Relaxed structures from a DFT study of the Σ5 (210)[001] symmetric tilt grain boundary in bcc Nb

They can include metastable forms and reference structures, such as a clean host or a free molecule. Learned potentials proposed many of the starting structures, and made any amorphous part.

One form of the boundary (Nb34), relaxed in r2SCAN:
{"group": "P222_1", "cell": {"a": 3.303, "b": 7.387, "c": 25.444}, "sites": [["Nb", "2b", 0.0591, 0.5, 0.5], ["Nb", "2c", 0, 0.0796, 0.25], ["Nb", "2d", 0.5, 0.2375, 0.75], ["Nb", "4e", 0.0493, 0.0967, 0.5573], ["Nb", "4e", 0.061, 0.2936, 0.3829], ["Nb", "4e", 0.0628, 0.3025, 0.6679], ["Nb", "4e", 0.3661, 0.3862, 0.2023], ["Nb", "4e", 0.4366, 0.3999, 0.9143], ["Nb", "4e", 0.4488, 0.1964, 0.0306], ["Nb", "4e", 0.4606, 0.0021, 0.1496]]}

One form of the boundary (Nb34), relaxed in r2SCAN:
{"group": "P222_1", "cell": {"a": 3.303, "b": 7.387, "c": 25.444}, "sites": [["Nb", "2b", 0.441, 0.5, 0.5], ["Nb", "2c", 0, 0.2375, 0.75], ["Nb", "2d", 0.5, 0.0796, 0.25], ["Nb", "4e", 0.0394, 0.0021, 0.1496], ["Nb", "4e", 0.0511, 0.1964, 0.0306], ["Nb", "4e", 0.0633, 0.3999, 0.9143], ["Nb", "4e", 0.1339, 0.3862, 0.2023], ["Nb", "4e", 0.4373, 0.3025, 0.6679], ["Nb", "4e", 0.439, 0.2936, 0.3829], ["Nb", "4e", 0.4507, 0.0967, 0.5573]]}

One form of the boundary (Nb34), relaxed in r2SCAN:
{"group": "P222_1", "cell": {"a": 3.303, "b": 7.387, "c": 25.444}, "sites": [["Nb", "2b", 0.059, 0.5, 0.5], ["Nb", "2c", 0, 0.0796, 0.25], ["Nb", "2d", 0.5, 0.2375, 0.75], ["Nb", "4e", 0.0493, 0.0967, 0.5573], ["Nb", "4e", 0.061, 0.2936, 0.3829], ["Nb", "4e", 0.0627, 0.3024, 0.6679], ["Nb", "4e", 0.3661, 0.3862, 0.2023], ["Nb", "4e", 0.4367, 0.3999, 0.9143], ["Nb", "4e", 0.4489, 0.1964, 0.0306], ["Nb", "4e", 0.4606, 0.0021, 0.1496]]}

One form of the boundary (Nb138), relaxed in r2SCAN:
138
Lattice="9.9103 7.3867 0 -3.3034 7.3867 0 0 0 25.8585" pbc="T T T"
Nb 3.321 7.761 0.616
Nb -0.02 7.739 0.66
Nb 6.615 7.771 0.726
Nb -0.003 0.37 0.753
Nb 1.651 9.96 1.238
Nb 1.644 2.609 1.339
Nb 4.975 9.968 1.333
Nb 8.275 10.006 1.437
Nb 3.282 4.883 1.91
Nb 3.351 12.255 1.917
Nb 0.036 4.897 2.176
Nb 6.583 12.26 2.159
Nb -1.654 6.979 3.128
Nb 1.626 7.023 3.053
Nb 4.955 7.029 3.135
Nb 8.299 7.01 3.175
Nb 0.005 9.251 3.396
Nb 3.297 9.254 3.38
Nb 0.062 1.959 3.514
Nb 6.587 9.362 3.493
Nb 5.014 4.403 4.06
Nb 4.355 11.78 4.43
Nb 2.379 4.408 4.471
Nb 6.96 11.805 4.838
Nb -0.23 4.374 4.869
Nb 1.67 9.418 5.515
Nb 1.649 1.893 5.635
Nb 4.996 9.295 5.613
Nb 8.25 9.248 5.674
Nb 0.07 7.008 5.863
Nb 3.322 7.01 5.89
Nb 6.588 6.998 5.969
Nb 6.577 14.419 5.984
Nb 4.961 4.893 6.804
Nb -1.63 4.875 7.15
Nb 1.667 4.866 7.054
Nb 4.984 12.289 7.052
Nb 3.334 2.606 7.656
Nb 3.309 10.017 7.656
Nb 0.02 2.573 7.783
Nb 6.609 9.986 7.781
Nb 1.668 7.774 8.297
Nb 4.95 7.751 8.347
Nb -1.625 7.765 8.393
Nb 8.264 7.763 8.436
Nb 3.323 5.602 9.078
Nb 6.604 5.611 9.109
Nb 0.019 5.593 9.197
Nb 6.625 12.992 9.219
Nb 1.669 10.725 9.794
Nb 1.669 3.319 9.903
Nb 4.957 10.727 9.891
Nb 8.264 10.694 9.97
Nb 0.013 8.483 10.614
Nb 3.299 8.485 10.577
Nb 0.01 1.095 10.723
Nb 6.609 8.481 10.685
Nb 1.65 6.297 11.306
Nb 4.958 6.303 11.263
Nb -1.644 6.288 11.41
Nb 8.276 6.305 11.364
Nb 3.304 4.079 12.027
Nb 3.313 11.464 12.037
Nb -0.015 4.06 12.157
Nb 6.613 11.44 12.168
Nb 1.644 1.797 12.85
Nb 1.645 9.176 12.751
Nb 4.959 9.179 12.819
Nb 8.262 9.173 12.923
Nb 3.286 7.013 13.545
Nb 6.627 7.035 13.589
Nb -0.009 7.002 13.655
Nb 6.61 14.404 13.683
Nb 4.956 4.813 14.168
Nb 1.631 4.805 14.262
Nb 4.963 12.165 14.268
Nb -1.668 4.768 14.366
Nb 3.256 2.518 14.846
Nb 3.325 9.891 14.84
Nb 0.024 2.513 15.088
Nb 6.571 9.877 15.106
Nb 4.981 7.75 15.982
Nb 1.652 7.745 16.064
Nb -1.692 7.763 16.104
Nb 8.261 7.794 16.057
Nb 3.31 5.52 16.309
Nb 6.602 5.522 16.325
Nb 0.02 5.411 16.422
Nb 6.544 12.814 16.443
Nb 1.593 10.37 16.99
Nb 2.252 2.994 17.359
Nb 4.228 10.365 17.4
Nb -0.353 2.968 17.767
Nb 6.837 10.399 17.799
Nb 4.937 5.356 18.444
Nb 1.61 5.478 18.542
Nb -1.643 5.525 18.603
Nb 4.958 12.88 18.564
Nb 3.285 7.764 18.819
Nb 6.537 7.765 18.792
Nb 0.029 0.355 18.913
Nb 0.019 7.776 18.898
Nb 1.646 9.88 19.733
Nb 1.623 2.485 19.981
Nb 4.94 9.907 19.983
Nb 8.237 9.899 20.079
Nb 3.298 4.757 20.586
Nb 3.272 12.168 20.586
Nb -0.002 4.787 20.71
Nb 6.587 12.201 20.712
Nb 4.939 6.999 21.227
Nb 1.657 7.022 21.276
Nb 8.232 7.008 21.322
Nb -1.657 7.01 21.365
Nb 0.003 9.162 22.039
Nb 3.284 9.171 22.007
Nb -0.019 1.781 22.149
Nb 6.588 9.181 22.126
Nb 4.937 4.048 22.724
Nb 1.65 4.046 22.82
Nb 4.938 11.455 22.832
Nb -1.657 4.079 22.899
Nb 3.308 6.289 23.507
Nb 6.594 6.291 23.544
Nb -0.002 6.292 23.614
Nb 6.597 13.679 23.652
Nb 1.649 8.47 24.192
Nb 4.957 8.476 24.235
Nb -1.669 8.469 24.294
Nb 8.251 8.485 24.339
Nb 3.294 3.31 24.966
Nb 3.302 10.694 24.957
Nb -0.006 3.334 25.098
Nb 6.622 10.714 25.086
Nb 1.648 5.595 25.748
Nb 4.961 5.598 25.68
Nb 4.963 12.977 25.779
Nb -1.655 5.6 25.852

One form of the boundary (Nb66), relaxed in r2SCAN:
66
Lattice="3.3034 0 0 0 14.7734 0 0 0 24.7829" pbc="T T T"
Nb 2.102 12.446 0.084
Nb 0.363 7.145 0.605
Nb 0.482 14.563 0.757
Nb 2.087 1.901 1.369
Nb 2.036 9.48 1.483
Nb 0.351 4.099 2
Nb 0.487 11.703 2.312
Nb 1.975 6.413 2.658
Nb 2.244 13.809 3.184
Nb 0.452 1.237 3.631
Nb 0.369 8.703 3.56
Nb 1.854 3.432 4.37
Nb 2.036 10.954 4.454
Nb 0.209 5.712 4.678
Nb 2.323 0.72 5.799
Nb 2.32 8.062 5.769
Nb 0.838 13.095 5.806
Nb 1.494 5.487 6.843
Nb 3.155 10.669 6.79
Nb 3.218 3.155 6.975
Nb 1.122 0.941 8.019
Nb 1.181 8.417 8.046
Nb 2.734 13.499 8.332
Nb 2.956 6.112 8.886
Nb 1.215 11.388 9.114
Nb 1.34 3.825 9.472
Nb 2.908 9.191 10.076
Nb 2.884 1.629 10.201
Nb 1.18 14.228 10.758
Nb 1.278 6.854 10.931
Nb 2.85 12.14 11.422
Nb 2.923 4.545 11.728
Nb 1.256 9.954 12.173
Nb 1.202 2.327 12.475
Nb 2.941 7.628 12.996
Nb 2.822 0.21 13.148
Nb 1.216 12.873 13.761
Nb 1.267 5.294 13.874
Nb 2.952 10.674 14.391
Nb 2.816 3.071 14.704
Nb 1.328 8.361 15.049
Nb 1.059 0.965 15.575
Nb 2.935 6.071 15.951
Nb 2.852 13.536 16.022
Nb 1.267 3.819 16.845
Nb 1.45 11.341 16.762
Nb 3.095 9.061 17.069
Nb 2.466 1.678 18.198
Nb 0.984 6.711 18.161
Nb 0.98 14.054 18.19
Nb 0.149 4.104 19.182
Nb 1.81 9.286 19.235
Nb 0.085 11.618 19.366
Nb 2.122 6.357 20.437
Nb 2.181 13.832 20.41
Nb 0.57 1.274 20.723
Nb 0.348 8.661 21.277
Nb 2.088 3.386 21.506
Nb 1.963 10.948 21.864
Nb 0.395 5.582 22.467
Nb 0.419 13.144 22.592
Nb 2.123 0.545 23.149
Nb 2.025 7.919 23.322
Nb 0.453 2.633 23.813
Nb 0.381 10.228 24.119
Nb 2.047 4.819 24.564

One form of the boundary (Nb70), relaxed in r2SCAN:
70
Lattice="3.3034 0 0 0 14.7734 0 0 0 26.2556" pbc="T T T"
Nb 1.244 14.281 0.528
Nb 1.232 6.791 0.577
Nb 2.799 8.997 1.196
Nb 2.996 1.74 1.368
Nb 1.13 11.302 1.798
Nb 1.423 3.87 2.252
Nb 2.846 13.562 2.676
Nb 2.916 6.091 2.793
Nb 1.238 1.007 3.54
Nb 1.02 8.302 3.512
Nb 2.655 10.603 3.822
Nb 3.264 3.128 4.84
Nb 1.459 5.502 4.92
Nb 1.471 12.943 4.931
Nb 2.359 0.711 5.922
Nb 2.434 7.958 5.996
Nb 0.651 10.357 5.963
Nb 0.253 5.7 7.114
Nb 0.335 13.252 7.239
Nb 1.841 3.454 7.458
Nb 2.127 10.937 8.001
Nb 0.342 1.35 8.35
Nb 0.531 8.636 8.493
Nb 2.058 6.448 9.212
Nb 2.041 13.913 9.332
Nb 0.329 4.226 9.859
Nb 0.409 11.599 10.108
Nb 1.996 2.079 10.595
Nb 2.078 9.362 10.773
Nb 0.426 7.199 11.427
Nb 0.367 14.598 11.465
Nb 2.072 5.025 12.105
Nb 1.985 12.303 12.32
Nb 0.429 2.792 12.79
Nb 0.338 10.132 13.028
Nb 2.059 0.492 13.656
Nb 2.071 7.982 13.704
Nb 0.504 5.776 14.324
Nb 0.308 13.033 14.496
Nb 2.173 3.471 14.925
Nb 1.88 10.904 15.38
Nb 0.457 1.211 15.804
Nb 0.388 8.683 15.921
Nb 2.283 6.471 16.64
Nb 2.066 13.766 16.668
Nb 0.648 4.17 16.95
Nb 1.845 9.271 18.048
Nb 0.039 11.646 17.967
Nb 1.833 1.831 18.058
Nb 0.944 14.062 19.049
Nb 2.653 4.416 19.09
Nb 0.87 6.815 19.124
Nb 3.05 9.074 20.242
Nb 2.968 1.522 20.367
Nb 1.463 11.32 20.586
Nb 1.176 3.837 21.129
Nb 2.961 13.423 21.478
Nb 2.772 6.138 21.62
Nb 1.246 8.326 22.34
Nb 1.262 0.86 22.46
Nb 2.975 10.548 22.986
Nb 2.894 3.175 23.235
Nb 1.307 12.694 23.723
Nb 1.225 5.411 23.9
Nb 2.936 0.175 24.592
Nb 2.878 7.574 24.555
Nb 1.232 9.748 25.232
Nb 1.318 2.471 25.448
Nb 2.875 11.981 25.917
Nb 2.965 4.641 26.156

The boundary's supercell (Nb136), relaxed in r2SCAN:
136
Lattice="6.6069 7.3867 0 -6.6069 7.3867 0 0 0 25.4443" pbc="T T T"
Nb -4.785 5.954 0.035
Nb -1.482 5.955 0.036
Nb 1.822 5.956 0.036
Nb 5.125 5.955 0.035
Nb 0.164 0.73 0.711
Nb -3.138 8.117 0.711
Nb 0.165 8.117 0.712
Nb 3.468 8.118 0.712
Nb -1.443 2.97 1.438
Nb 1.86 2.97 1.437
Nb -1.442 10.357 1.439
Nb 1.861 10.357 1.44
Nb -3.104 5.236 2.233
Nb 0.198 5.236 2.233
Nb 3.501 5.235 2.232
Nb 0.2 12.622 2.232
Nb -4.825 7.385 3.057
Nb -1.522 7.386 3.058
Nb 1.78 7.386 3.058
Nb 5.084 7.386 3.058
Nb 0.214 2.247 3.531
Nb -3.089 9.633 3.531
Nb 0.214 9.634 3.535
Nb 3.517 9.634 3.534
Nb -1.208 4.542 4.397
Nb 2.096 4.542 4.396
Nb -1.211 11.93 4.393
Nb 2.094 11.929 4.395
Nb -3.303 6.796 5.62
Nb -0.001 6.796 5.625
Nb 3.303 6.795 5.626
Nb -4.939 9.14 5.619
Nb -1.638 9.14 5.622
Nb 1.667 9.134 5.622
Nb 4.973 9.137 5.619
Nb 0 14.182 5.625
Nb -2.113 4.513 6.817
Nb 1.192 4.514 6.817
Nb -2.11 11.9 6.815
Nb 1.19 11.898 6.815
Nb -0.204 2.212 7.718
Nb -3.508 9.599 7.719
Nb -0.204 9.598 7.72
Nb 3.1 9.599 7.719
Nb -5.085 7.352 8.175
Nb -1.782 7.351 8.177
Nb 1.522 7.351 8.178
Nb 4.825 7.351 8.176
Nb -3.506 5.202 8.995
Nb -0.203 5.203 8.996
Nb 3.101 5.203 8.996
Nb -0.202 12.589 8.994
Nb -1.861 2.942 9.802
Nb 1.442 2.942 9.802
Nb -1.861 10.329 9.803
Nb 1.443 10.328 9.804
Nb -0.165 0.696 10.524
Nb -3.469 8.082 10.524
Nb -0.166 8.083 10.526
Nb 3.138 8.083 10.525
Nb -5.126 5.92 11.199
Nb -1.823 5.919 11.2
Nb 1.481 5.92 11.201
Nb 4.784 5.92 11.199
Nb -0.191 3.678 11.978
Nb 3.112 3.677 11.978
Nb -0.191 11.064 11.978
Nb 3.113 11.064 11.978
Nb -5.125 8.818 12.757
Nb -1.822 8.818 12.758
Nb 1.482 8.819 12.758
Nb 4.785 8.819 12.757
Nb -3.468 6.655 13.434
Nb -0.165 6.656 13.435
Nb 3.138 6.656 13.433
Nb -0.164 14.043 13.433
Nb -1.861 4.416 14.162
Nb 1.442 4.416 14.161
Nb -1.86 11.803 14.159
Nb 1.443 11.803 14.161
Nb -0.2 2.151 14.954
Nb -3.501 9.538 14.954
Nb -0.198 9.538 14.955
Nb 3.104 9.538 14.955
Nb -5.084 7.387 15.78
Nb -1.78 7.387 15.781
Nb 1.522 7.387 15.78
Nb 4.825 7.388 15.779
Nb -3.517 5.139 16.256
Nb -0.214 5.139 16.257
Nb 3.089 5.141 16.253
Nb -0.214 12.527 16.253
Nb -2.094 2.845 17.117
Nb 1.211 2.843 17.115
Nb -2.096 10.232 17.118
Nb 1.208 10.231 17.119
Nb 0 0.592 18.347
Nb -4.973 5.636 18.341
Nb -1.667 5.639 18.344
Nb 1.638 5.633 18.344
Nb 4.939 5.633 18.341
Nb -3.303 7.979 18.349
Nb 0.001 7.978 18.347
Nb 3.303 7.977 18.343
Nb -1.19 2.876 19.537
Nb 2.11 2.873 19.537
Nb -1.192 10.259 19.539
Nb 2.113 10.261 19.539
Nb -3.1 5.175 20.441
Nb 0.204 5.175 20.442
Nb 3.508 5.174 20.441
Nb 0.204 12.561 20.44
Nb -4.825 7.422 20.899
Nb -1.522 7.423 20.9
Nb 1.782 7.422 20.899
Nb 5.085 7.422 20.897
Nb 0.202 2.184 21.717
Nb -3.101 9.57 21.718
Nb 0.203 9.571 21.718
Nb 3.506 9.571 21.717
Nb -1.443 4.445 22.526
Nb 1.861 4.445 22.525
Nb -1.442 11.831 22.524
Nb 1.861 11.831 22.524
Nb -3.138 6.69 23.247
Nb 0.166 6.691 23.248
Nb 3.469 6.691 23.246
Nb 0.165 14.077 23.246
Nb -4.784 8.853 23.922
Nb -1.481 8.854 23.923
Nb 1.823 8.854 23.923
Nb 5.126 8.853 23.921
Nb -3.113 3.71 24.7
Nb 0.191 3.71 24.7
Nb -3.112 11.096 24.7
Nb 0.191 11.096 24.7

The boundary's supercell (Nb138), relaxed in r2SCAN:
138
Lattice="6.6069 7.3867 0 -6.6069 7.3867 0 0 0 25.4443" pbc="T T T"
Nb -0.019 0.358 0.705
Nb -3.321 7.738 0.711
Nb -0.006 7.786 0.758
Nb 3.274 7.783 0.772
Nb 1.632 2.591 1.31
Nb -1.658 10 1.347
Nb -1.675 2.616 1.388
Nb 1.642 10.021 1.445
Nb -0.038 4.89 1.991
Nb 3.316 4.886 1.955
Nb -0.047 12.283 2.121
Nb -3.296 4.903 2.194
Nb -4.966 6.989 3.098
Nb -1.704 7.024 3.134
Nb 4.984 7.034 3.135
Nb 1.631 7.03 3.195
Nb 0.008 1.881 3.415
Nb -3.331 9.252 3.406
Nb -0.062 9.347 3.467
Nb 3.324 9.381 3.495
Nb 1.694 4.396 4.111
Nb -2.245 11.81 4.37
Nb -0.941 4.417 4.481
Nb 0.358 11.797 4.738
Nb -3.545 4.418 4.854
Nb 1.632 2.015 5.512
Nb -1.693 1.907 5.602
Nb -1.623 9.33 5.58
Nb 1.648 9.257 5.607
Nb -3.258 7.043 5.845
Nb -0.046 14.42 5.849
Nb 0.023 7.015 5.909
Nb 3.274 7.005 5.91
Nb 1.645 4.909 6.794
Nb -1.632 12.294 6.95
Nb -1.655 4.898 7.024
Nb 1.639 12.28 7.05
Nb 0.013 2.638 7.624
Nb -3.309 10.024 7.591
Nb -0.005 9.995 7.675
Nb 3.31 9.996 7.706
Nb -4.947 7.796 8.238
Nb 1.657 7.744 8.319
Nb -1.65 7.778 8.292
Nb 4.965 7.772 8.297
Nb 3.305 5.605 9.023
Nb -3.293 5.619 9.096
Nb 0.014 5.602 9.052
Nb 0.008 13.01 9.065
Nb 1.666 3.341 9.744
Nb -1.634 3.334 9.82
Nb -1.651 10.721 9.762
Nb 1.66 10.708 9.813
Nb 0.02 1.115 10.524
Nb -3.291 8.484 10.5
Nb 0.007 8.465 10.54
Nb 3.319 8.481 10.565
Nb -4.931 6.309 11.225
Nb -1.639 6.288 11.246
Nb 1.66 6.289 11.193
Nb 4.971 6.315 11.184
Nb 3.317 4.073 11.915
Nb 0.02 11.456 11.947
Nb -3.279 4.056 12.008
Nb 0.002 4.056 11.966
Nb -4.939 9.172 12.668
Nb -1.63 9.159 12.65
Nb 1.668 9.171 12.705
Nb 4.969 9.184 12.714
Nb 3.321 7.036 13.433
Nb 0.019 14.415 13.427
Nb -3.274 6.991 13.494
Nb 0.006 6.988 13.48
Nb -1.632 12.183 14.032
Nb 1.658 4.773 14.069
Nb 1.675 12.158 14.11
Nb -1.642 4.752 14.167
Nb -3.316 9.888 14.678
Nb 0.038 9.883 14.713
Nb 0.047 2.49 14.843
Nb 3.296 9.871 14.917
Nb 4.966 7.784 15.82
Nb -4.984 7.74 15.857
Nb -1.631 7.744 15.917
Nb 1.704 7.75 15.856
Nb 3.331 5.521 16.128
Nb -0.008 12.892 16.137
Nb -3.324 5.393 16.217
Nb 0.062 5.426 16.189
Nb -1.694 10.378 16.833
Nb 2.245 2.964 17.093
Nb 0.941 10.356 17.203
Nb -0.358 2.977 17.46
Nb 3.545 10.355 17.576
Nb -1.632 12.759 18.235
Nb 1.623 5.444 18.302
Nb -1.648 5.516 18.329
Nb 1.693 12.866 18.325
Nb 0.046 0.354 18.571
Nb 3.258 7.731 18.568
Nb -3.274 7.768 18.632
Nb -0.023 7.759 18.632
Nb -1.645 9.864 19.517
Nb 1.632 2.48 19.672
Nb 1.655 9.875 19.746
Nb -1.639 2.493 19.772
Nb 3.309 4.749 20.313
Nb -0.013 12.136 20.346
Nb -3.31 4.778 20.428
Nb 0.005 4.778 20.398
Nb -4.965 7.001 21.019
Nb -1.657 7.029 21.042
Nb 1.65 6.996 21.014
Nb 4.947 6.978 20.96
Nb -3.305 9.169 21.746
Nb -0.008 1.763 21.788
Nb -0.014 9.171 21.774
Nb 3.293 9.154 21.818
Nb -1.66 4.065 22.535
Nb 1.651 4.053 22.484
Nb -1.666 11.432 22.466
Nb 1.634 11.44 22.542
Nb 3.291 6.29 23.222
Nb -0.02 13.658 23.246
Nb -3.319 6.292 23.287
Nb -0.007 6.308 23.262
Nb -4.971 8.459 23.906
Nb -1.66 8.484 23.916
Nb 4.931 8.464 23.947
Nb 1.639 8.485 23.968
Nb -3.317 10.701 24.637
Nb -0.02 3.317 24.669
Nb -0.002 10.717 24.688
Nb 3.279 10.717 24.731
Nb -4.969 5.59 25.436
Nb -1.668 5.603 25.427
Nb 1.63 5.615 25.372
Nb 4.939 5.602 25.39

The cleaved cell (Nb34), relaxed in r2SCAN:
34
Lattice="3.3034 0 0 0 7.3867 0 0 0 38.4443" pbc="T T F"
Nb 1.461 1.446 7.246
Nb 3.112 6.691 7.736
Nb 1.462 4.544 8.423
Nb 3.113 2.247 9.173
Nb 1.461 0.012 9.925
Nb 3.11 5.21 10.641
Nb 1.458 3 11.372
Nb 3.12 0.757 12.157
Nb 1.455 5.925 12.845
Nb 3.104 3.702 13.592
Nb 1.476 1.464 14.36
Nb 3.126 6.666 15.066
Nb 1.44 4.428 15.786
Nb 3.111 2.168 16.562
Nb 1.541 0.012 17.403
Nb 3.103 5.143 17.882
Nb 1.237 2.846 18.734
Nb 0.028 0.595 19.966
Nb 1.655 5.64 19.956
Nb 2.135 2.874 21.156
Nb 0.231 5.171 22.057
Nb 1.809 0.029 22.52
Nb 0.225 2.191 23.334
Nb 1.881 4.455 24.143
Nb 0.191 6.695 24.855
Nb 1.838 1.482 25.557
Nb 0.207 3.735 26.294
Nb 1.85 5.988 27.091
Nb 0.192 0.8 27.788
Nb 1.851 2.99 28.508
Nb 0.202 5.227 29.275
Nb 1.847 0.137 30.015
Nb 0.194 2.287 30.698
Nb 1.852 4.421 31.198
